Relaxed surfaces of Zr4Sc3CuSi5AsS5 (Cmcm)

Miller indices refer to the conventional cell with roughly a = 3.6 Å, b = 99.0 Å, c = 3.6 Å. A slab's termination, or an adsorbate's site, needn't be the most stable one. Unless it was free, the lattice is the bulk crystal's, which may come from another functional.

A (010) slab (2 As, 2 Cu, 10 S, 6 Sc, 10 Si and 8 Zr atoms), relaxed in r2SCAN with the first 18 atoms held:
38
Lattice="3.6133 0 0 0 3.6164 0 0 0 63.181" pbc="T T F"
S 0.903 0 6.266
Zr 2.71 1.808 7.219
Si 2.71 0 9.371
Si 0.903 1.808 9.374
Zr 0.903 0 11.54
Si 2.71 1.808 12.386
Si 0.903 1.808 13.91
Zr 2.71 0 14.757
Si 0.903 0 16.916
Si 2.71 1.808 16.917
Zr 0.903 1.808 19.031
S 2.71 0 20.046
S 0.903 1.808 22.629
Sc 2.71 0 22.686
S 2.71 0 25.277
Sc 0.903 1.808 25.276
Sc 2.71 0 27.869
S 0.903 1.808 27.924
S 2.71 0 30.509
Zr 0.903 1.808 31.514
Si 0.903 0 33.635
Si 2.71 1.808 33.635
Zr 2.71 0 35.784
As 0.903 1.808 36.812
Cu 0.903 0 38.536
Cu 2.71 1.808 38.537
As 2.71 0 40.261
Zr 0.903 1.808 41.29
Si 0.903 0 43.438
Si 2.71 1.808 43.438
Zr 2.71 0 45.559
S 0.903 1.808 46.562
S 2.71 0 49.164
Sc 0.903 1.808 49.201
S 0.903 1.808 51.742
Sc 2.71 0 51.863
Sc 0.903 1.808 54.206
S 2.71 0 54.608

A (010) slab with H added as an adsorbate (8 As, 8 Cu, 1 H, 40 S, 24 Sc, 40 Si and 32 Zr atoms), relaxed in r2SCAN with the first 72 atoms held:
153
Lattice="0 7.2328 0 -7.2265 -3.6164 0 0 0 63.181" pbc="T T F"
S -6.323 0 6.266
S -2.71 0 6.266
S -6.323 3.616 6.266
S -2.71 3.616 6.266
Zr -4.517 -1.808 7.219
Zr -4.517 1.808 7.219
Zr -0.903 1.808 7.219
Zr -0.903 5.425 7.219
Si -6.323 -1.808 9.374
Si -4.517 0 9.371
Si -0.903 0 9.371
Si -6.323 1.808 9.374
Si -2.71 1.808 9.374
Si -4.517 3.616 9.371
Si -0.903 3.616 9.371
Si -2.71 5.425 9.374
Zr -6.323 0 11.54
Zr -2.71 0 11.54
Zr -6.323 3.616 11.54
Zr -2.71 3.616 11.54
Si -4.517 -1.808 12.386
Si -4.517 1.808 12.386
Si -0.903 1.808 12.386
Si -0.903 5.425 12.386
Si -6.323 -1.808 13.91
Si -6.323 1.808 13.91
Si -2.71 1.808 13.91
Si -2.71 5.425 13.91
Zr -4.517 0 14.757
Zr -0.903 0 14.757
Zr -4.517 3.616 14.757
Zr -0.903 3.616 14.757
Si -4.517 -1.808 16.917
Si -6.323 0 16.916
Si -2.71 0 16.916
Si -4.517 1.808 16.917
Si -0.903 1.808 16.917
Si -6.323 3.616 16.916
Si -2.71 3.616 16.916
Si -0.903 5.425 16.917
Zr -6.323 -1.808 19.031
Zr -6.323 1.808 19.031
Zr -2.71 1.808 19.031
Zr -2.71 5.425 19.031
S -4.517 0 20.046
S -0.903 0 20.046
S -4.517 3.616 20.046
S -0.903 3.616 20.046
S -6.323 -1.808 22.629
S -6.323 1.808 22.629
S -2.71 1.808 22.629
S -2.71 5.425 22.629
Sc -4.517 0 22.686
Sc -0.903 0 22.686
Sc -4.517 3.616 22.686
Sc -0.903 3.616 22.686
Sc -6.323 -1.808 25.276
S -4.517 0 25.277
S -0.903 0 25.277
Sc -6.323 1.808 25.276
Sc -2.71 1.808 25.276
S -4.517 3.616 25.277
S -0.903 3.616 25.277
Sc -2.71 5.425 25.276
S -6.323 -1.808 27.924
Sc -4.517 0 27.869
Sc -0.903 0 27.869
S -6.323 1.808 27.924
S -2.71 1.808 27.924
Sc -4.517 3.616 27.869
Sc -0.903 3.616 27.869
S -2.71 5.425 27.924
S -4.517 0 30.509
S -0.903 0 30.509
S -4.517 3.616 30.509
S -0.903 3.616 30.509
Zr -6.323 -1.808 31.512
Zr -6.323 1.808 31.512
Zr -2.71 1.808 31.512
Zr -2.71 5.425 31.512
Si -4.517 -1.808 33.633
Si -6.323 0 33.633
Si -2.71 0 33.633
Si -4.516 1.808 33.632
Si -0.903 1.808 33.633
Si -6.323 3.616 33.633
Si -2.71 3.616 33.633
Si -0.903 5.425 33.632
Zr -4.517 0 35.781
Zr -0.903 0 35.781
Zr -4.517 3.616 35.781
Zr -0.903 3.616 35.781
As -6.323 -1.808 36.807
As -6.323 1.808 36.807
As -2.71 1.808 36.807
As -2.71 5.425 36.807
Cu -4.517 -1.808 38.532
Cu -6.323 0 38.528
Cu -2.71 0 38.528
Cu -4.517 1.808 38.532
Cu -0.903 1.808 38.532
Cu -6.323 3.616 38.528
Cu -2.71 3.616 38.528
Cu -0.903 5.425 38.532
As -4.517 0 40.253
As -0.903 0 40.253
As -4.517 3.616 40.253
As -0.903 3.616 40.253
Zr -6.323 -1.808 41.279
Zr -6.323 1.808 41.279
Zr -2.71 1.808 41.279
Zr -2.71 5.425 41.279
Si -4.517 -1.808 43.427
Si -6.323 0 43.428
Si -2.71 0 43.428
Si -4.517 1.808 43.427
Si -0.903 1.808 43.427
Si -6.323 3.616 43.428
Si -2.71 3.616 43.428
Si -0.903 5.425 43.427
Zr -4.518 0 45.548
Zr -0.902 0 45.548
Zr -4.518 3.616 45.548
Zr -0.902 3.616 45.548
S -6.323 1.808 46.55
S -2.711 1.808 46.547
S -2.709 5.425 46.547
S -6.323 -1.808 46.552
S -4.52 -0.001 49.137
S -0.9 0.001 49.137
S -4.52 3.618 49.137
S -0.9 3.615 49.137
Sc -6.323 -1.808 49.199
Sc -6.323 1.808 49.2
Sc -2.702 1.808 49.185
Sc -2.718 5.425 49.185
S -6.323 1.808 51.741
S -2.704 1.808 51.72
S -2.716 5.425 51.72
S -6.323 -1.808 51.797
Sc -4.51 0.004 51.818
Sc -0.91 -0.004 51.818
Sc -4.51 3.612 51.818
Sc -0.91 3.621 51.818
Sc -6.323 1.808 54.21
Sc -2.689 1.808 54.185
Sc -2.731 5.425 54.185
Sc -6.323 -1.808 54.51
S -4.498 0.023 54.522
S -0.922 -0.023 54.522
S -4.498 3.593 54.522
S -0.922 3.639 54.522
H -6.323 -1.808 56.335

A (010) slab with H added as an adsorbate (8 As, 8 Cu, 1 H, 40 S, 24 Sc, 40 Si and 32 Zr atoms), relaxed in r2SCAN with the first 80 atoms held:
153
Lattice="0 7.2328 0 -7.2265 -3.6164 0 0 0 63.181" pbc="T T F"
S -4.517 0 6.092
S -0.903 0 6.092
S -4.517 3.616 6.092
S -0.903 3.616 6.092
Sc -6.323 -1.808 6.492
Sc -6.323 1.808 6.492
Sc -2.71 1.808 6.492
Sc -2.71 5.425 6.492
Sc -4.517 0 8.842
Sc -0.903 0 8.842
Sc -4.517 3.616 8.842
Sc -0.903 3.616 8.842
S -6.323 -1.808 8.952
S -6.323 1.808 8.952
S -2.71 1.808 8.952
S -2.71 5.425 8.952
Sc -6.323 -1.808 11.489
S -4.517 0 11.544
S -0.903 0 11.544
Sc -6.323 1.808 11.489
Sc -2.71 1.808 11.489
S -4.517 3.616 11.544
S -0.903 3.616 11.544
Sc -2.71 5.425 11.489
S -6.323 -1.808 14.127
S -6.323 1.808 14.127
S -2.71 1.808 14.127
S -2.71 5.425 14.127
Zr -4.517 0 15.136
Zr -0.903 0 15.136
Zr -4.517 3.616 15.136
Zr -0.903 3.616 15.136
Si -4.517 -1.808 17.253
Si -6.323 0 17.254
Si -2.71 0 17.254
Si -4.517 1.808 17.253
Si -0.903 1.808 17.253
Si -6.323 3.616 17.254
Si -2.71 3.616 17.254
Si -0.903 5.425 17.253
Zr -6.323 -1.808 19.405
Zr -6.323 1.808 19.405
Zr -2.71 1.808 19.405
Zr -2.71 5.425 19.405
As -4.517 0 20.428
As -0.903 0 20.428
As -4.517 3.616 20.428
As -0.903 3.616 20.428
Cu -6.323 0 22.149
Cu -2.71 0 22.149
Cu -6.323 3.616 22.149
Cu -2.71 3.616 22.149
Cu -4.517 -1.808 22.152
Cu -4.517 1.808 22.152
Cu -0.903 1.808 22.152
Cu -0.903 5.425 22.152
As -6.323 -1.808 23.873
As -6.323 1.808 23.873
As -2.71 1.808 23.873
As -2.71 5.425 23.873
Zr -4.517 0 24.896
Zr -0.903 0 24.896
Zr -4.517 3.616 24.896
Zr -0.903 3.616 24.896
Si -4.517 -1.808 27.047
Si -6.323 0 27.049
Si -2.71 0 27.049
Si -4.517 1.808 27.047
Si -0.903 1.808 27.047
Si -6.323 3.616 27.049
Si -2.71 3.616 27.049
Si -0.903 5.425 27.047
Zr -6.323 -1.808 29.166
Zr -6.323 1.808 29.166
Zr -2.71 1.808 29.166
Zr -2.71 5.425 29.166
S -4.517 0 30.174
S -0.903 0 30.174
S -4.517 3.616 30.174
S -0.903 3.616 30.174
S -6.323 -1.808 32.747
S -6.323 1.808 32.747
S -2.71 1.808 32.747
S -2.71 5.425 32.747
Sc -4.517 0 32.82
Sc -0.903 0 32.82
Sc -4.517 3.616 32.82
Sc -0.903 3.616 32.82
Sc -6.323 -1.808 35.401
S -4.516 0 35.398
S -0.903 0 35.398
Sc -6.323 1.808 35.401
Sc -2.71 1.808 35.401
S -4.516 3.616 35.398
S -0.903 3.616 35.398
Sc -2.71 5.425 35.401
Sc -4.517 0 37.974
Sc -0.903 0 37.974
Sc -4.517 3.616 37.974
Sc -0.903 3.616 37.974
S -6.323 -1.808 38.056
S -6.323 1.808 38.056
S -2.71 1.808 38.056
S -2.71 5.425 38.056
S -4.516 0 40.624
S -0.903 0 40.624
S -4.517 3.616 40.624
S -0.903 3.616 40.624
Zr -6.323 -1.808 41.63
Zr -6.323 1.808 41.63
Zr -2.71 1.808 41.63
Zr -2.71 5.425 41.63
Si -4.517 -1.808 43.747
Si -6.323 0 43.749
Si -2.71 0 43.749
Si -4.517 1.808 43.747
Si -0.903 1.809 43.747
Si -6.323 3.616 43.749
Si -2.71 3.616 43.749
Si -0.903 5.424 43.747
Zr -4.516 0 45.908
Zr -0.904 0 45.908
Zr -4.516 3.616 45.908
Zr -0.903 3.616 45.908
Si -6.323 -1.808 46.759
Si -6.323 1.808 46.759
Si -2.71 1.808 46.758
Si -2.71 5.425 46.758
Si -4.518 -1.809 48.283
Si -4.518 1.809 48.283
Si -0.902 1.807 48.283
Si -0.902 5.426 48.283
Zr -6.323 0 49.127
Zr -2.711 0 49.123
Zr -6.323 3.616 49.134
Zr -2.709 3.616 49.123
Si -6.323 -1.812 51.303
Si -4.517 0 51.274
Si -0.898 0 51.304
Si -6.323 1.812 51.303
Si -2.71 1.808 51.277
Si -4.522 3.616 51.304
Si -0.903 3.616 51.274
Si -2.71 5.425 51.277
Zr -4.468 -1.753 53.415
Zr -4.468 1.753 53.415
Zr -0.952 1.863 53.415
Zr -0.952 5.369 53.415
S -6.323 0 54.433
S -2.683 0 54.422
S -6.323 3.616 54.382
S -2.737 3.616 54.422
H -6.323 3.616 55.732

A (010) slab with CO added as an adsorbate (8 As, 1 C, 8 Cu, 1 O, 40 S, 24 Sc, 40 Si and 32 Zr atoms), relaxed in r2SCAN with the first 72 atoms held:
154
Lattice="0 7.2328 0 -7.2265 -3.6164 0 0 0 63.181" pbc="T T F"
S -6.323 0 6.266
S -2.71 0 6.266
S -6.323 3.616 6.266
S -2.71 3.616 6.266
Zr -4.517 -1.808 7.219
Zr -4.517 1.808 7.219
Zr -0.903 1.808 7.219
Zr -0.903 5.425 7.219
Si -6.323 -1.808 9.374
Si -4.517 0 9.371
Si -0.903 0 9.371
Si -6.323 1.808 9.374
Si -2.71 1.808 9.374
Si -4.517 3.616 9.371
Si -0.903 3.616 9.371
Si -2.71 5.425 9.374
Zr -6.323 0 11.54
Zr -2.71 0 11.54
Zr -6.323 3.616 11.54
Zr -2.71 3.616 11.54
Si -4.517 -1.808 12.386
Si -4.517 1.808 12.386
Si -0.903 1.808 12.386
Si -0.903 5.425 12.386
Si -6.323 -1.808 13.91
Si -6.323 1.808 13.91
Si -2.71 1.808 13.91
Si -2.71 5.425 13.91
Zr -4.517 0 14.757
Zr -0.903 0 14.757
Zr -4.517 3.616 14.757
Zr -0.903 3.616 14.757
Si -4.517 -1.808 16.917
Si -6.323 0 16.916
Si -2.71 0 16.916
Si -4.517 1.808 16.917
Si -0.903 1.808 16.917
Si -6.323 3.616 16.916
Si -2.71 3.616 16.916
Si -0.903 5.425 16.917
Zr -6.323 -1.808 19.031
Zr -6.323 1.808 19.031
Zr -2.71 1.808 19.031
Zr -2.71 5.425 19.031
S -4.517 0 20.046
S -0.903 0 20.046
S -4.517 3.616 20.046
S -0.903 3.616 20.046
S -6.323 -1.808 22.629
S -6.323 1.808 22.629
S -2.71 1.808 22.629
S -2.71 5.425 22.629
Sc -4.517 0 22.686
Sc -0.903 0 22.686
Sc -4.517 3.616 22.686
Sc -0.903 3.616 22.686
Sc -6.323 -1.808 25.276
S -4.517 0 25.277
S -0.903 0 25.277
Sc -6.323 1.808 25.276
Sc -2.71 1.808 25.276
S -4.517 3.616 25.277
S -0.903 3.616 25.277
Sc -2.71 5.425 25.276
S -6.323 -1.808 27.924
Sc -4.517 0 27.869
Sc -0.903 0 27.869
S -6.323 1.808 27.924
S -2.71 1.808 27.924
Sc -4.517 3.616 27.869
Sc -0.903 3.616 27.869
S -2.71 5.425 27.924
S -4.517 0 30.506
S -0.903 0 30.506
S -4.517 3.616 30.506
S -0.903 3.616 30.506
Zr -6.323 -1.808 31.506
Zr -6.323 1.808 31.506
Zr -2.71 1.808 31.506
Zr -2.71 5.425 31.506
Si -4.517 -1.808 33.626
Si -6.323 0 33.626
Si -2.71 0 33.626
Si -4.517 1.808 33.626
Si -0.903 1.808 33.626
Si -6.323 3.616 33.626
Si -2.71 3.616 33.626
Si -0.903 5.425 33.626
Zr -4.517 0 35.773
Zr -0.903 0 35.773
Zr -4.517 3.616 35.773
Zr -0.903 3.616 35.773
As -6.323 -1.808 36.797
As -6.323 1.808 36.797
As -2.71 1.808 36.797
As -2.71 5.425 36.797
Cu -4.517 -1.808 38.522
Cu -6.323 0 38.516
Cu -2.71 0 38.516
Cu -4.516 1.808 38.522
Cu -0.903 1.808 38.522
Cu -6.323 3.616 38.516
Cu -2.71 3.616 38.516
Cu -0.903 5.425 38.522
As -4.517 0 40.241
As -0.903 0 40.241
As -4.517 3.616 40.241
As -0.903 3.616 40.241
Zr -6.323 -1.808 41.266
Zr -6.323 1.808 41.266
Zr -2.71 1.808 41.266
Zr -2.71 5.425 41.266
Si -4.517 -1.808 43.413
Si -6.323 0 43.413
Si -2.71 0 43.414
Si -4.517 1.808 43.413
Si -0.903 1.808 43.413
Si -6.323 3.616 43.413
Si -2.71 3.616 43.414
Si -0.903 5.425 43.413
Zr -4.517 0 45.532
Zr -0.903 0 45.532
Zr -4.517 3.616 45.532
Zr -0.903 3.617 45.532
S -6.323 -1.808 46.537
S -6.323 1.808 46.536
S -2.71 1.808 46.533
S -2.71 5.425 46.533
S -4.517 0 49.137
S -0.903 0 49.137
S -4.517 3.616 49.137
S -0.903 3.616 49.137
Sc -6.323 -1.808 49.168
Sc -6.323 1.808 49.175
Sc -2.705 1.808 49.161
Sc -2.715 5.425 49.161
S -6.323 -1.808 51.726
S -6.323 1.808 51.717
S -2.711 1.808 51.706
S -2.709 5.425 51.706
Sc -4.525 -0.003 51.837
Sc -0.895 0.003 51.837
Sc -4.525 3.619 51.837
Sc -0.895 3.613 51.837
Sc -6.323 1.808 54.178
Sc -2.704 1.808 54.169
Sc -2.716 5.425 54.169
Sc -6.323 -1.808 54.289
S -4.501 0.017 54.539
S -0.918 -0.017 54.539
S -4.501 3.599 54.539
S -0.918 3.634 54.539
C -6.323 -1.808 56.575
O -6.323 -1.808 57.714

A (010) slab with CO added as an adsorbate (8 As, 1 C, 8 Cu, 1 O, 40 S, 24 Sc, 40 Si and 32 Zr atoms), relaxed in r2SCAN with the first 80 atoms held:
154
Lattice="0 7.2328 0 -7.2265 -3.6164 0 0 0 63.181" pbc="T T F"
S -4.517 0 6.092
S -0.903 0 6.092
S -4.517 3.616 6.092
S -0.903 3.616 6.092
Sc -6.323 -1.808 6.492
Sc -6.323 1.808 6.492
Sc -2.71 1.808 6.492
Sc -2.71 5.425 6.492
Sc -4.517 0 8.842
Sc -0.903 0 8.842
Sc -4.517 3.616 8.842
Sc -0.903 3.616 8.842
S -6.323 -1.808 8.952
S -6.323 1.808 8.952
S -2.71 1.808 8.952
S -2.71 5.425 8.952
Sc -6.323 -1.808 11.489
S -4.517 0 11.544
S -0.903 0 11.544
Sc -6.323 1.808 11.489
Sc -2.71 1.808 11.489
S -4.517 3.616 11.544
S -0.903 3.616 11.544
Sc -2.71 5.425 11.489
S -6.323 -1.808 14.127
S -6.323 1.808 14.127
S -2.71 1.808 14.127
S -2.71 5.425 14.127
Zr -4.517 0 15.136
Zr -0.903 0 15.136
Zr -4.517 3.616 15.136
Zr -0.903 3.616 15.136
Si -4.517 -1.808 17.253
Si -6.323 0 17.254
Si -2.71 0 17.254
Si -4.517 1.808 17.253
Si -0.903 1.808 17.253
Si -6.323 3.616 17.254
Si -2.71 3.616 17.254
Si -0.903 5.425 17.253
Zr -6.323 -1.808 19.405
Zr -6.323 1.808 19.405
Zr -2.71 1.808 19.405
Zr -2.71 5.425 19.405
As -4.517 0 20.428
As -0.903 0 20.428
As -4.517 3.616 20.428
As -0.903 3.616 20.428
Cu -6.323 0 22.149
Cu -2.71 0 22.149
Cu -6.323 3.616 22.149
Cu -2.71 3.616 22.149
Cu -4.517 -1.808 22.152
Cu -4.517 1.808 22.152
Cu -0.903 1.808 22.152
Cu -0.903 5.425 22.152
As -6.323 -1.808 23.873
As -6.323 1.808 23.873
As -2.71 1.808 23.873
As -2.71 5.425 23.873
Zr -4.517 0 24.896
Zr -0.903 0 24.896
Zr -4.517 3.616 24.896
Zr -0.903 3.616 24.896
Si -4.517 -1.808 27.047
Si -6.323 0 27.049
Si -2.71 0 27.049
Si -4.517 1.808 27.047
Si -0.903 1.808 27.047
Si -6.323 3.616 27.049
Si -2.71 3.616 27.049
Si -0.903 5.425 27.047
Zr -6.323 -1.808 29.166
Zr -6.323 1.808 29.166
Zr -2.71 1.808 29.166
Zr -2.71 5.425 29.166
S -4.517 0 30.174
S -0.903 0 30.174
S -4.517 3.616 30.174
S -0.903 3.616 30.174
S -6.323 -1.808 32.746
S -6.323 1.808 32.746
S -2.71 1.808 32.746
S -2.71 5.425 32.746
Sc -4.517 0 32.82
Sc -0.903 0 32.82
Sc -4.517 3.616 32.82
Sc -0.903 3.616 32.82
Sc -6.323 -1.808 35.4
S -4.517 0 35.398
S -0.903 0 35.398
Sc -6.323 1.808 35.401
Sc -2.71 1.808 35.401
S -4.517 3.616 35.398
S -0.903 3.616 35.398
Sc -2.71 5.425 35.4
Sc -4.517 0 37.974
Sc -0.903 0 37.974
Sc -4.517 3.617 37.974
Sc -0.903 3.616 37.974
S -6.323 -1.808 38.054
S -6.323 1.808 38.055
S -2.71 1.808 38.055
S -2.71 5.425 38.054
S -4.517 0 40.62
S -0.903 0 40.62
S -4.517 3.616 40.62
S -0.903 3.616 40.62
Zr -6.323 -1.808 41.625
Zr -6.323 1.808 41.625
Zr -2.71 1.808 41.625
Zr -2.71 5.425 41.625
Si -4.517 -1.808 43.742
Si -6.323 0 43.744
Si -2.71 0 43.744
Si -4.517 1.808 43.742
Si -0.903 1.808 43.743
Si -6.323 3.616 43.744
Si -2.71 3.616 43.744
Si -0.903 5.425 43.743
Zr -4.517 0 45.903
Zr -0.903 0 45.903
Zr -4.517 3.616 45.903
Zr -0.903 3.616 45.903
Si -6.323 -1.808 46.754
Si -6.323 1.808 46.754
Si -2.71 1.808 46.754
Si -2.71 5.425 46.754
Si -4.517 -1.808 48.277
Si -4.517 1.808 48.277
Si -0.903 1.808 48.278
Si -0.903 5.425 48.278
Zr -6.322 0 49.115
Zr -2.711 0 49.115
Zr -6.322 3.617 49.115
Zr -2.711 3.617 49.115
Si -6.317 -1.808 51.282
Si -4.517 -0.002 51.289
Si -0.903 0 51.276
Si -6.324 1.808 51.279
Si -2.71 1.808 51.279
Si -4.517 3.618 51.289
Si -0.903 3.616 51.276
Si -2.716 5.425 51.282
Zr -4.517 1.808 53.435
Zr -0.896 1.808 53.421
Zr -0.911 5.425 53.421
Zr -4.517 -1.808 53.484
S -6.351 0.029 54.389
S -2.682 0.029 54.389
S -6.351 3.587 54.389
S -2.682 3.587 54.389
C -4.517 -1.808 55.905
O -4.517 -1.808 57.033
